Relaxed surfaces of Mn2CrSbO6 (P21/c)

Miller indices refer to the conventional cell with roughly a = 5.2 Å, b = 5.4 Å, c = 9.2 Å, beta = 124.3°. A slab's termination, or an adsorbate's site, needn't be the most stable one. Unless it was free, the lattice is the bulk crystal's, which may come from another functional.

A (101) slab with OH added as an adsorbate (12 Cr, 1 H, 24 Mn, 73 O and 12 Sb atoms, net moment 0.7 μB), relaxed in r2SCAN with the first 80 atoms held:
122
Lattice="5.3562 0 0 0 25.6385 0 0 0 24.2842" pbc="T T F"
O 0.209 12.726 6.096
O 0.209 25.546 6.095
O 3.959 9.694 6.731
O 1.119 9.773 6.698
O 3.959 22.513 6.73
O 1.119 22.592 6.697
Sb 0.041 1.684 6.805
Mn 5.144 11.085 6.789
Sb 0.041 14.503 6.806
Mn 5.144 23.904 6.789
O 3.931 7.01 7.171
Cr 5.25 8.439 7.25
O 3.931 19.829 7.171
Cr 5.25 21.258 7.25
Mn 4.962 5.385 7.525
O 1.024 6.706 7.468
Mn 4.962 18.205 7.525
O 1.024 19.526 7.468
O 3.189 4.67 7.632
O 3.189 17.49 7.632
O 3.84 1.516 8.045
O 3.84 14.335 8.046
Mn 2.548 9.714 8.101
Mn 2.548 22.533 8.101
O 0.402 3.951 8.343
O 0.402 16.77 8.343
O 1.215 1.262 8.381
O 1.215 14.082 8.381
Sb 2.644 6.382 8.524
Sb 2.644 19.201 8.524
Mn 2.407 3.092 8.655
O 4.285 11.703 8.651
Mn 2.407 15.911 8.655
O 4.286 24.522 8.651
Cr 2.722 0.084 8.794
Cr 2.722 12.904 8.794
O 5.216 9.037 9.075
O 1.665 11.303 9.077
O 5.216 21.857 9.074
O 1.665 24.122 9.077
O 2.443 8.113 9.496
O 2.443 20.932 9.496
O 4.326 5.962 9.65
O 4.326 18.781 9.65
Mn 5.099 1.376 9.969
O 1.636 5.561 10.01
Sb 0.015 10.781 10.035
Mn 5.099 14.195 9.969
O 1.636 18.38 10.01
Sb 0.015 23.6 10.035
Cr 0.071 4.39 10.226
Cr 0.071 17.21 10.226
O 3.806 3.218 10.338
Mn 0.398 7.463 10.274
O 3.806 16.037 10.338
Mn 0.398 20.283 10.274
O 2.994 0.631 10.628
O 2.994 13.45 10.628
O 1.137 2.792 10.654
O 1.137 15.612 10.654
O 3.815 10.332 11.13
O 3.815 23.152 11.13
O 0.316 12.494 11.156
O 0.316 25.313 11.156
O 1.128 9.907 11.446
O 1.128 22.726 11.446
Mn 3.076 5.661 11.51
Mn 3.076 18.48 11.51
Cr 2.749 8.734 11.559
Cr 2.749 21.553 11.558
Sb 2.693 2.344 11.749
Sb 2.693 15.163 11.75
O 4.314 7.564 11.775
Mn 2.421 11.749 11.815
O 4.314 20.383 11.774
Mn 2.421 24.568 11.815
O 1.648 7.163 12.134
O 1.648 19.982 12.134
O 5.121 5.012 12.288
O 5.121 17.831 12.289
O 4.394 1.889 12.633
O 2.57 4.096 12.72
O 4.342 14.644 12.71
O 2.538 16.907 12.711
Cr 0.043 13.043 12.989
Cr 0.089 0.265 13.141
O 1.708 1.378 13.08
Mn 5.081 10.035 13.124
O 1.606 14.243 13.135
Mn 5.085 22.884 13.137
Sb 5.307 6.734 13.262
Sb 5.323 19.572 13.259
O 3.078 9.18 13.439
O 3.892 11.866 13.401
O 3.101 21.99 13.443
O 3.928 24.674 13.449
O 1.161 11.612 13.739
Mn 5.217 16.238 13.684
O 1.23 24.385 13.682
Mn 4.929 3.303 13.811
O 0.499 8.459 14.14
O 0.514 21.29 14.136
O 3.681 6.39 14.311
Mn 2.277 7.747 14.253
O 3.703 19.241 14.316
Mn 2.289 20.57 14.257
Cr 2.45 4.679 14.522
Cr 2.568 17.516 14.532
O 1.238 6.16 14.638
O 1.252 18.947 14.615
O 0.215 0.974 14.998
O 1.005 3.584 15.014
Sb 2.719 11.448 14.977
Mn 2.46 14.866 14.986
O 1.276 16.258 15.049
Sb 2.719 24.312 14.998
Mn 1.946 1.947 15.128
O 3.484 3.151 15.058
O 3.791 16.177 15.087
H 4.751 1.015 15.521
O 2.885 0.482 15.692
O 2.889 13.228 15.682

A (101) slab (12 Cr, 24 Mn, 72 O and 12 Sb atoms), relaxed in r2SCAN with the first 80 atoms held:
120
Lattice="5.3562 0 0 0 25.6385 0 0 0 24.2842" pbc="T T F"
O 0.209 12.726 6.096
O 0.209 25.546 6.095
O 3.959 9.694 6.731
O 1.119 9.773 6.698
O 3.959 22.513 6.73
O 1.119 22.592 6.697
Sb 0.041 1.684 6.805
Mn 5.144 11.085 6.789
Sb 0.041 14.503 6.806
Mn 5.144 23.904 6.789
O 3.931 7.01 7.171
Cr 5.25 8.439 7.25
O 3.931 19.829 7.171
Cr 5.25 21.258 7.25
Mn 4.962 5.385 7.525
O 1.024 6.706 7.468
Mn 4.962 18.205 7.525
O 1.024 19.526 7.468
O 3.189 4.67 7.632
O 3.189 17.49 7.632
O 3.84 1.516 8.045
O 3.84 14.335 8.046
Mn 2.548 9.714 8.101
Mn 2.548 22.533 8.101
O 0.402 3.951 8.343
O 0.402 16.77 8.343
O 1.215 1.262 8.381
O 1.215 14.082 8.381
Sb 2.644 6.382 8.524
Sb 2.644 19.201 8.524
Mn 2.407 3.092 8.655
O 4.285 11.703 8.651
Mn 2.407 15.911 8.655
O 4.286 24.522 8.651
Cr 2.722 0.084 8.794
Cr 2.722 12.904 8.794
O 5.216 9.037 9.075
O 1.665 11.303 9.077
O 5.216 21.857 9.074
O 1.665 24.122 9.077
O 2.443 8.113 9.496
O 2.443 20.932 9.496
O 4.326 5.962 9.65
O 4.326 18.781 9.65
Mn 5.099 1.376 9.969
O 1.636 5.561 10.01
Sb 0.015 10.781 10.035
Mn 5.099 14.195 9.969
O 1.636 18.38 10.01
Sb 0.015 23.6 10.035
Cr 0.071 4.39 10.226
Cr 0.071 17.21 10.226
O 3.806 3.218 10.338
Mn 0.398 7.463 10.274
O 3.806 16.037 10.338
Mn 0.398 20.283 10.274
O 2.994 0.631 10.628
O 2.994 13.45 10.628
O 1.137 2.792 10.654
O 1.137 15.612 10.654
O 3.815 10.332 11.13
O 3.815 23.152 11.13
O 0.316 12.494 11.156
O 0.316 25.313 11.156
O 1.128 9.907 11.446
O 1.128 22.726 11.446
Mn 3.076 5.661 11.51
Mn 3.076 18.48 11.51
Cr 2.749 8.734 11.559
Cr 2.749 21.553 11.558
Sb 2.693 2.344 11.749
Sb 2.693 15.163 11.75
O 4.314 7.564 11.775
Mn 2.421 11.749 11.815
O 4.314 20.383 11.774
Mn 2.421 24.568 11.815
O 1.648 7.163 12.134
O 1.648 19.982 12.134
O 5.121 5.012 12.288
O 5.121 17.831 12.289
O 4.344 1.821 12.705
O 2.536 4.087 12.709
O 4.343 14.64 12.706
O 2.538 16.906 12.71
Cr 0.045 0.221 12.989
Cr 0.044 13.04 12.99
O 1.607 1.424 13.134
Mn 5.085 10.032 13.129
O 1.607 14.242 13.134
Mn 5.085 22.852 13.129
Sb 5.322 6.743 13.26
Sb 5.322 19.562 13.26
O 3.08 9.173 13.441
O 3.893 11.862 13.403
O 3.08 21.993 13.441
O 3.894 24.682 13.404
Mn 5.233 3.408 13.681
O 1.162 11.608 13.739
Mn 5.227 16.229 13.682
O 1.163 24.428 13.737
O 0.511 8.454 14.152
O 0.511 21.274 14.152
O 3.703 6.418 14.316
Mn 2.284 7.739 14.259
O 3.702 19.237 14.316
Mn 2.284 20.558 14.258
Cr 2.573 4.685 14.533
Cr 2.572 17.504 14.534
O 1.253 6.114 14.612
O 1.253 18.935 14.612
Mn 2.47 2.039 15
Sb 2.719 11.439 14.979
Mn 2.466 14.858 14.996
Sb 2.72 24.258 14.978
O 1.284 3.43 15.057
O 3.8 3.351 15.083
O 1.282 16.25 15.054
O 3.797 16.17 15.086
O 2.886 0.395 15.692
O 2.886 13.216 15.689

A (101) slab (12 Cr, 24 Mn, 72 O and 12 Sb atoms), relaxed in HSE06+D4 with the first 80 atoms held:
120
Lattice="5.3562 0 0 0 25.6385 0 0 0 24.2842" pbc="T T F"
O 0.209 12.726 6.096
O 0.209 25.546 6.095
O 3.959 9.694 6.731
O 1.119 9.773 6.698
O 3.959 22.513 6.73
O 1.119 22.592 6.697
Sb 0.041 1.684 6.805
Mn 5.144 11.085 6.789
Sb 0.041 14.503 6.806
Mn 5.144 23.904 6.789
O 3.931 7.01 7.171
Cr 5.25 8.439 7.25
O 3.931 19.829 7.171
Cr 5.25 21.258 7.25
Mn 4.962 5.385 7.525
O 1.024 6.706 7.468
Mn 4.962 18.205 7.525
O 1.024 19.526 7.468
O 3.189 4.67 7.632
O 3.189 17.49 7.632
O 3.84 1.516 8.045
O 3.84 14.335 8.046
Mn 2.548 9.714 8.101
Mn 2.548 22.533 8.101
O 0.402 3.951 8.343
O 0.402 16.77 8.343
O 1.215 1.262 8.381
O 1.215 14.082 8.381
Sb 2.644 6.382 8.524
Sb 2.644 19.201 8.524
Mn 2.407 3.092 8.655
O 4.285 11.703 8.651
Mn 2.407 15.911 8.655
O 4.286 24.522 8.651
Cr 2.722 0.084 8.794
Cr 2.722 12.904 8.794
O 5.216 9.037 9.075
O 1.665 11.303 9.077
O 5.216 21.857 9.074
O 1.665 24.122 9.077
O 2.443 8.113 9.496
O 2.443 20.932 9.496
O 4.326 5.962 9.65
O 4.326 18.781 9.65
Mn 5.099 1.376 9.969
O 1.636 5.561 10.01
Sb 0.015 10.781 10.035
Mn 5.099 14.195 9.969
O 1.636 18.38 10.01
Sb 0.015 23.6 10.035
Cr 0.071 4.39 10.226
Cr 0.071 17.21 10.226
O 3.806 3.218 10.338
Mn 0.398 7.463 10.274
O 3.806 16.037 10.338
Mn 0.398 20.283 10.274
O 2.994 0.631 10.628
O 2.994 13.45 10.628
O 1.137 2.792 10.654
O 1.137 15.612 10.654
O 3.815 10.332 11.13
O 3.815 23.152 11.13
O 0.316 12.494 11.156
O 0.316 25.313 11.156
O 1.128 9.907 11.446
O 1.128 22.726 11.446
Mn 3.076 5.661 11.51
Mn 3.076 18.48 11.51
Cr 2.749 8.734 11.559
Cr 2.749 21.553 11.558
Sb 2.693 2.344 11.749
Sb 2.693 15.163 11.75
O 4.314 7.564 11.775
Mn 2.421 11.749 11.815
O 4.314 20.383 11.774
Mn 2.421 24.568 11.815
O 1.648 7.163 12.134
O 1.648 19.982 12.134
O 5.121 5.012 12.288
O 5.121 17.831 12.289
O 4.32 1.796 12.694
O 2.542 4.068 12.702
O 4.32 14.615 12.694
O 2.543 16.887 12.702
Cr 0.038 0.221 12.972
Cr 0.037 13.041 12.972
O 1.594 1.432 13.114
Mn 5.094 10.017 13.111
O 1.594 14.251 13.114
Mn 5.094 22.836 13.11
Sb 5.321 6.735 13.239
Sb 5.321 19.555 13.239
O 3.064 9.164 13.433
O 3.911 11.852 13.389
O 3.064 21.983 13.432
O 3.911 24.671 13.388
Mn 5.246 3.395 13.633
Mn 5.246 16.215 13.634
O 1.168 11.632 13.724
O 1.168 24.451 13.724
O 0.506 8.425 14.138
O 0.506 21.244 14.138
Mn 2.278 7.718 14.224
Mn 2.278 20.537 14.224
O 3.703 6.411 14.279
O 3.703 19.23 14.279
Cr 2.578 4.682 14.515
Cr 2.578 17.501 14.515
O 1.256 6.105 14.574
O 1.256 18.925 14.574
Sb 2.726 11.455 14.941
Sb 2.726 24.274 14.94
Mn 2.479 2.044 14.965
O 1.31 3.416 15.041
Mn 2.479 14.863 14.965
O 1.31 16.235 15.041
O 3.791 3.346 15.064
O 3.791 16.165 15.064
O 2.927 0.405 15.637
O 2.927 13.224 15.637

A (101) slab with OH added as an adsorbate (12 Cr, 1 H, 24 Mn, 73 O and 12 Sb atoms, net moment 1 μB), relaxed in HSE06+D4 with the first 80 atoms held:
122
Lattice="5.3564 0 0 0 25.6397 0 0 0 24.284" pbc="T T F"
O 0.208 12.728 6.095
O 0.208 25.548 6.096
O 3.958 9.694 6.731
O 1.117 9.774 6.696
O 3.958 22.514 6.732
O 1.117 22.594 6.696
Sb 0.041 1.685 6.806
Mn 5.142 11.086 6.788
Sb 0.041 14.505 6.806
Mn 5.142 23.906 6.789
O 3.931 7.01 7.172
O 3.931 19.83 7.172
Cr 5.249 8.44 7.25
Cr 5.249 21.26 7.25
Mn 4.962 5.386 7.525
O 1.024 6.707 7.469
Mn 4.962 18.206 7.525
O 1.024 19.527 7.469
O 3.189 4.67 7.632
O 3.189 17.49 7.632
O 3.84 1.516 8.046
O 3.84 14.336 8.045
Mn 2.546 9.714 8.101
Mn 2.545 22.534 8.101
O 0.401 3.951 8.343
O 0.402 16.771 8.343
O 1.215 1.263 8.381
O 1.215 14.082 8.381
Sb 2.644 6.381 8.524
Sb 2.644 19.201 8.524
Mn 2.407 3.092 8.656
O 4.286 11.704 8.651
Mn 2.407 15.912 8.655
O 4.286 24.524 8.651
Cr 2.722 0.084 8.795
Cr 2.722 12.904 8.794
O 5.217 9.038 9.074
O 1.665 11.303 9.077
O 5.217 21.858 9.074
O 1.665 24.123 9.077
O 2.443 8.112 9.496
O 2.443 20.932 9.496
O 4.326 5.962 9.65
O 4.326 18.782 9.65
Mn 5.099 1.376 9.97
O 1.636 5.56 10.009
Sb 0.015 10.781 10.035
Mn 5.099 14.196 9.969
O 1.636 18.38 10.009
Sb 0.015 23.601 10.035
Cr 0.071 4.39 10.226
Cr 0.07 17.21 10.226
O 3.807 3.218 10.338
Mn 0.398 7.463 10.274
O 3.807 16.037 10.338
Mn 0.398 20.283 10.274
O 2.994 0.63 10.628
O 2.994 13.45 10.627
O 1.137 2.792 10.654
O 1.137 15.612 10.654
O 3.815 10.332 11.13
O 3.815 23.152 11.13
O 0.316 12.495 11.156
O 0.316 25.315 11.157
O 1.129 9.907 11.446
O 1.128 22.727 11.446
Mn 3.076 5.661 11.51
Mn 3.076 18.481 11.51
Cr 2.749 8.734 11.558
Cr 2.749 21.554 11.558
Sb 2.693 2.343 11.749
Sb 2.693 15.163 11.749
O 4.315 7.564 11.775
Mn 2.421 11.749 11.814
O 4.315 20.384 11.775
Mn 2.421 24.568 11.815
O 1.648 7.163 12.134
O 1.648 19.983 12.134
O 5.121 5.012 12.288
O 5.121 17.832 12.288
O 4.315 1.79 12.698
O 2.533 4.069 12.701
O 4.304 14.597 12.698
O 2.543 16.891 12.687
Cr 0.038 0.214 12.973
O 1.589 1.438 13.114
Mn 5.104 9.99 13.081
Cr 0.101 13.019 13.121
O 1.526 14.397 13.089
Mn 5.095 22.81 13.107
Sb 5.324 6.731 13.239
Sb 5.317 19.512 13.229
O 3.067 9.164 13.446
O 3.058 21.979 13.438
O 3.918 24.66 13.392
O 3.987 11.803 13.45
Mn 5.277 3.384 13.625
O 1.302 11.6 13.661
O 1.175 24.448 13.719
Mn 5.166 15.719 13.895
O 0.51 8.42 14.143
O 0.494 21.209 14.138
Mn 2.281 7.711 14.225
Mn 2.277 20.522 14.213
O 3.709 6.409 14.283
O 3.696 19.181 14.282
Cr 2.588 4.679 14.515
Cr 2.527 17.486 14.461
O 1.26 6.099 14.573
O 1.273 18.916 14.58
Sb 2.729 24.265 14.938
Mn 2.504 2.042 14.959
Sb 2.769 11.422 14.955
O 0.269 13.8 14.99
O 3.627 15.96 14.968
O 1.126 16.324 15.045
O 1.33 3.41 15.055
O 3.813 3.35 15.05
Mn 2.117 14.736 15.143
O 2.934 0.398 15.631
O 2.995 13.237 15.645
H 4.858 13.688 15.579

A (101) slab with H added as an adsorbate (12 Cr, 1 H, 24 Mn, 72 O and 12 Sb atoms, net moment 1 μB), relaxed in r2SCAN+U with the first 36 atoms held:
121
Lattice="5.3748 0 0 0 25.7166 0 0 0 24.3058" pbc="T T F"
O 2.536 12.707 6.103
O 2.788 25.478 6.144
O 3.744 22.611 6.611
O 4.069 9.635 6.696
O 1.557 9.709 6.747
Sb 2.771 1.55 6.811
Mn 2.889 11.027 6.771
Sb 2.677 14.475 6.837
O 1.249 22.334 6.841
Mn 2.37 23.817 6.846
O 4.146 6.947 7.201
O 4.11 19.836 7.225
Cr 2.8 8.365 7.259
Cr 2.68 21.193 7.266
Mn 3.119 5.314 7.545
O 1.681 6.63 7.487
O 1.643 19.448 7.502
O 4.905 4.604 7.648
Mn 3.091 18.17 7.562
O 4.872 17.473 7.662
O 4.196 14.278 8.124
O 4.227 1.404 8.165
Mn 0.081 9.678 8.156
Mn 5.121 22.552 8.175
O 1.493 1.182 8.313
O 2.344 3.859 8.353
O 1.459 14.042 8.369
O 2.321 16.709 8.372
Sb 0.064 6.312 8.55
Sb 0.024 19.184 8.57
Mn 0.311 3.012 8.689
O 3.827 11.602 8.679
Mn 0.267 15.883 8.713
Cr 5.352 12.849 8.838
O 3.967 24.389 8.798
Cr 0.022 25.7 8.834
O 1.233 24.138 8.843
O 2.882 8.97 9.083
O 1.071 11.28 9.106
O 2.967 21.829 9.08
O 0.263 8.045 9.538
O 0.265 20.885 9.559
O 3.77 5.89 9.688
O 3.719 18.734 9.69
Mn 2.937 1.293 9.972
O 1.077 5.496 10.034
Sb 2.715 10.698 10.041
Mn 2.924 14.125 9.964
O 1.032 18.306 10.028
Sb 2.708 23.574 10.062
Cr 2.644 4.317 10.261
Mn 2.353 7.379 10.345
Cr 2.614 17.173 10.26
Mn 2.315 20.278 10.302
O 4.216 3.067 10.427
O 4.216 15.961 10.436
O 1.52 2.722 10.61
O 5.125 0.501 10.68
O 5.072 13.404 10.673
O 1.54 15.566 10.666
O 4.264 10.261 11.137
O 2.43 12.436 11.182
O 4.204 23.067 11.24
O 2.433 25.271 11.158
O 1.59 9.835 11.42
O 1.53 22.694 11.4
Mn 5.032 5.587 11.618
Cr 5.354 8.662 11.6
Mn 4.999 18.405 11.568
Cr 5.31 21.489 11.605
Sb 0.018 2.226 11.781
Mn 0.298 11.668 11.78
Sb 0.004 15.092 11.769
O 3.749 20.307 11.839
O 3.756 7.561 11.908
Mn 0.24 24.53 11.895
O 2.967 4.928 12.239
O 1.069 7.123 12.199
O 1.055 19.911 12.177
O 2.949 17.75 12.315
O 0.286 3.94 12.758
O 0.26 16.811 12.785
Cr 2.699 0.095 13.016
O 1.243 1.36 13.043
O 3.889 1.642 12.958
Cr 2.7 12.932 13.031
O 3.873 14.53 12.982
Mn 2.975 9.796 13.094
O 1.182 14.219 13.104
Mn 2.979 22.785 13.166
Sb 2.72 19.471 13.297
Sb 2.716 6.592 13.354
O 5.102 9.334 13.505
O 4.24 11.843 13.468
O 5.017 21.92 13.497
O 4.175 24.603 13.545
Mn 2.456 3.284 13.69
O 1.603 11.46 13.684
Mn 2.461 16.128 13.678
O 1.534 24.363 13.683
O 2.197 21.168 14.21
O 4.355 6.201 14.319
O 2.362 8.29 14.304
Mn 0.411 20.471 14.31
O 4.338 19.174 14.368
Mn 0.376 7.651 14.508
Cr 0.023 4.536 14.585
O 1.52 5.773 14.633
Cr 0.004 17.441 14.608
O 1.435 18.791 14.642
Sb 0.05 10.982 14.787
Mn 5.141 14.793 14.761
Mn 5.087 1.913 15.01
O 3.964 3.385 15.022
O 3.982 16.237 15.022
Sb 0.08 24.202 15.045
O 1.088 3.097 15.239
O 1.083 15.997 15.228
O 0.111 0.25 15.748
O 0.04 13.051 15.677
H 0.327 13.065 16.595

A (101) slab with H added as an adsorbate (12 Cr, 1 H, 24 Mn, 72 O and 12 Sb atoms, net moment 1 μB), relaxed in r2SCAN+U with the first 36 atoms held:
121
Lattice="5.3748 0 0 0 25.7166 0 0 0 24.3058" pbc="T T F"
O 2.536 12.707 6.103
O 2.788 25.478 6.144
O 3.744 22.611 6.611
O 4.069 9.635 6.696
O 1.557 9.709 6.747
Sb 2.771 1.55 6.811
Mn 2.889 11.027 6.771
Sb 2.677 14.475 6.837
O 1.249 22.334 6.841
Mn 2.37 23.817 6.846
O 4.146 6.947 7.201
O 4.11 19.836 7.225
Cr 2.8 8.365 7.259
Cr 2.68 21.193 7.266
Mn 3.119 5.314 7.545
O 1.681 6.63 7.487
O 1.643 19.448 7.502
O 4.905 4.604 7.648
Mn 3.091 18.17 7.562
O 4.872 17.473 7.662
O 4.196 14.278 8.124
O 4.227 1.404 8.165
Mn 0.081 9.678 8.156
Mn 5.121 22.552 8.175
O 1.493 1.182 8.313
O 2.344 3.859 8.353
O 1.459 14.042 8.369
O 2.321 16.709 8.372
Sb 0.064 6.312 8.55
Sb 0.024 19.184 8.57
Mn 0.311 3.012 8.689
O 3.827 11.602 8.679
Mn 0.267 15.883 8.713
Cr 5.352 12.849 8.838
O 3.967 24.389 8.798
Cr 0.022 25.7 8.834
O 1.232 24.15 8.839
O 2.9 8.972 9.075
O 1.079 11.264 9.107
O 2.953 21.831 9.081
O 0.292 8.02 9.532
O 0.256 20.9 9.553
O 3.764 5.873 9.683
O 3.729 18.739 9.693
Mn 2.926 1.284 9.957
O 1.081 5.492 10.04
Mn 2.92 14.136 9.98
O 1.045 18.335 10.029
Sb 2.721 10.706 10.056
Sb 2.702 23.568 10.055
Cr 2.639 4.322 10.253
Mn 2.346 7.415 10.317
Cr 2.611 17.167 10.264
Mn 2.308 20.256 10.298
O 4.206 3.066 10.443
O 4.206 15.965 10.447
O 1.517 2.725 10.619
O 1.509 15.587 10.639
O 5.12 0.502 10.688
O 5.074 13.401 10.681
O 4.317 10.258 11.08
O 2.433 12.419 11.177
O 4.194 23.075 11.232
O 2.434 25.284 11.15
O 1.513 22.724 11.398
O 1.653 9.777 11.454
Mn 5.039 5.575 11.589
Cr 5.354 8.677 11.609
Mn 4.995 18.397 11.565
Cr 5.302 21.49 11.6
Sb 0.01 2.211 11.771
O 3.792 7.484 11.845
Mn 0.289 11.657 11.847
Sb 5.373 15.097 11.8
O 3.726 20.345 11.842
Mn 0.236 24.504 11.88
O 1.039 19.931 12.174
O 2.969 4.919 12.288
O 1.062 7.051 12.316
O 2.945 17.771 12.31
O 0.293 3.934 12.778
O 0.265 16.837 12.784
Cr 2.69 0.079 13.008
O 1.259 1.379 13.028
O 3.906 1.638 13
Cr 2.701 12.979 13.018
O 3.875 14.556 12.991
O 1.234 14.263 13.063
Mn 3.005 9.911 13.199
Mn 2.974 22.762 13.15
Sb 2.774 6.639 13.307
Sb 2.71 19.475 13.298
O 5.026 9.31 13.391
O 4.197 11.837 13.472
O 5.019 21.957 13.499
O 4.16 24.602 13.524
Mn 2.379 3.213 13.589
O 1.572 11.533 13.7
Mn 2.419 16.109 13.686
O 1.522 24.382 13.685
O 2.186 21.187 14.208
O 2.364 8.245 14.33
Mn 0.405 20.488 14.306
O 4.398 6.243 14.365
O 4.329 19.216 14.365
Mn 0.341 7.834 14.454
Cr 5.332 4.526 14.586
Cr 5.36 17.463 14.602
O 1.42 18.824 14.641
O 1.671 5.631 14.766
Mn 4.955 1.941 14.985
O 3.851 3.474 14.992
Sb 0.055 11.386 14.98
Mn 5.049 14.834 15.021
O 3.929 16.325 15.027
Sb 0.054 24.221 15.025
O 0.987 3.085 15.262
O 1.048 16.043 15.251
H 2.301 5.204 15.372
O 0.04 0.305 15.685
O 0.082 13.167 15.7

A (101) slab with H added as an adsorbate (12 Cr, 1 H, 24 Mn, 72 O and 12 Sb atoms, net moment 1 μB), relaxed in r2SCAN+U with the first 36 atoms held:
121
Lattice="5.3748 0 0 0 25.7166 0 0 0 24.3058" pbc="T T F"
O 2.536 12.707 6.103
O 2.788 25.478 6.144
O 3.744 22.611 6.611
O 4.069 9.635 6.696
O 1.557 9.709 6.747
Sb 2.771 1.55 6.811
Mn 2.889 11.027 6.771
Sb 2.677 14.475 6.837
O 1.249 22.334 6.841
Mn 2.37 23.817 6.846
O 4.146 6.947 7.201
O 4.11 19.836 7.225
Cr 2.8 8.365 7.259
Cr 2.68 21.193 7.266
Mn 3.119 5.314 7.545
O 1.681 6.63 7.487
O 1.643 19.448 7.502
O 4.905 4.604 7.648
Mn 3.091 18.17 7.562
O 4.872 17.473 7.662
O 4.196 14.278 8.124
O 4.227 1.404 8.165
Mn 0.081 9.678 8.156
Mn 5.121 22.552 8.175
O 1.493 1.182 8.313
O 2.344 3.859 8.353
O 1.459 14.042 8.369
O 2.321 16.709 8.372
Sb 0.064 6.312 8.55
Sb 0.024 19.184 8.57
Mn 0.311 3.012 8.689
O 3.827 11.602 8.679
Mn 0.267 15.883 8.713
Cr 5.352 12.849 8.838
O 3.967 24.389 8.798
Cr 0.022 25.7 8.834
O 1.234 24.152 8.838
O 2.897 8.981 9.08
O 1.071 11.267 9.105
O 2.955 21.837 9.081
O 0.275 8.032 9.527
O 0.258 20.898 9.546
O 3.763 5.879 9.67
O 3.726 18.734 9.688
Mn 2.955 1.275 9.978
O 1.082 5.471 10.016
Mn 2.92 14.145 9.978
O 1.04 18.326 10.027
Sb 2.709 10.712 10.058
Sb 2.699 23.576 10.064
Cr 2.654 4.312 10.237
Mn 2.339 7.4 10.289
Cr 2.61 17.171 10.266
Mn 2.309 20.265 10.294
O 4.272 3.123 10.427
O 4.196 15.944 10.457
O 1.503 15.588 10.633
O 5.136 0.518 10.683
O 1.571 2.713 10.663
O 5.085 13.392 10.686
O 4.257 10.247 11.165
O 2.447 12.425 11.178
O 4.19 23.086 11.243
O 2.427 25.289 11.17
O 1.59 9.816 11.443
O 1.51 22.725 11.399
Mn 5.032 5.529 11.555
Cr 5.333 8.647 11.586
Mn 4.994 18.407 11.567
Cr 5.299 21.496 11.593
Sb 0.031 2.223 11.787
O 3.759 7.487 11.822
Mn 0.286 11.666 11.846
Sb 0.007 15.095 11.802
O 3.735 20.329 11.827
Mn 0.231 24.518 11.92
O 1.058 7.067 12.162
O 1.045 19.932 12.162
O 2.987 4.936 12.267
O 2.941 17.767 12.308
O 0.312 3.952 12.803
O 0.262 16.833 12.781
O 3.845 1.671 12.871
Cr 2.682 0.089 13.036
Cr 2.712 12.965 13.025
O 3.911 14.524 13.021
O 1.2 1.381 13.126
O 1.269 14.269 13.055
Mn 3.004 9.933 13.152
Mn 2.976 22.795 13.17
Sb 2.73 6.637 13.276
Sb 2.711 19.485 13.288
Mn 2.544 3.259 13.542
O 5.031 9.099 13.473
O 4.192 11.764 13.503
O 5.008 21.944 13.475
O 4.173 24.641 13.561
O 1.549 11.538 13.687
Mn 2.423 16.117 13.686
O 1.527 24.378 13.708
O 2.211 8.338 14.194
O 2.188 21.192 14.195
O 4.35 6.344 14.339
Mn 0.426 7.643 14.288
Mn 0.405 20.496 14.3
O 4.33 19.217 14.355
Cr 5.359 4.622 14.595
O 1.44 5.984 14.628
Cr 5.363 17.474 14.597
O 1.423 18.827 14.633
Mn 5.1 1.817 14.996
O 3.96 3.5 15.023
Sb 0.076 11.397 15.021
Mn 5.046 14.85 15.008
O 3.93 16.336 15.021
Sb 0.063 24.166 15.082
O 1.236 3.283 15.292
O 1.048 16.05 15.251
O 0.083 13.182 15.699
O 0.079 0.158 15.884
H 1.912 3.546 15.93
